Relaxed point defects in BaGaN (P4/nmm)

Each is one defect in a periodic cell, named by the atoms that it adds and removes. Nearby atoms may have rearranged, and its site needn't be the most stable one. Unless it was free, the lattice is the bulk crystal's, which may come from another functional.

One N vacancy (Ba16Ga16N15), relaxed in r2SCAN:
47
Lattice="-8.0733 -8.0733 0 0 8.0733 8.1166 -16.1467 16.1467 16.2333" pbc="T T T"
N -7.064 -3.08 2.492
N -2.975 1.009 2.492
Ba -5.058 -0.997 2.744
Ba -9.166 -4.963 2.756
Ba -7.064 1.009 5.313
Ba -3.027 5.046 5.46
N -9.069 -0.995 5.609
N -5.06 3.014 5.609
Ga -8.977 2.922 7.451
Ga -5.152 2.922 7.451
Ga -5.049 7.067 7.471
Ga -0.903 7.17 7.451
Ga -15.137 1.009 8.728
Ga -11.013 1.009 8.767
Ga -11.101 5.046 8.778
Ga -7.064 4.958 8.767
N -11.101 5.046 10.631
N -15.137 5.099 10.609
N -11.154 9.082 10.609
N -7.064 9.082 10.565
Ba -17.143 3.015 10.86
Ba -13.132 3.015 10.86
Ba -13.036 6.981 10.873
Ba -9.07 7.077 10.86
Ba -15.137 9.082 13.541
Ba -11.09 9.082 13.484
Ba -7.064 13.108 13.484
Ba -11.101 13.119 13.577
N -17.138 7.082 13.748
N -13.137 7.082 13.748
N -13.137 11.083 13.748
N -9.069 11.087 13.726
Ga -17.153 11.098 15.588
Ga -13.122 11.098 15.588
Ga -9.079 15.141 15.588
Ga -13.225 15.243 15.568
Ga -23.211 9.082 16.928
Ga -19.262 9.082 16.884
Ga -19.174 13.119 16.895
Ga -15.137 13.207 16.884
N -19.174 13.119 18.748
Ba -21.109 11.184 18.989
Ba -17.239 15.054 18.989
Ba -19.185 17.156 21.6
Ba -15.137 21.203 21.6
N -21.206 15.151 21.842
N -17.138 19.156 21.865
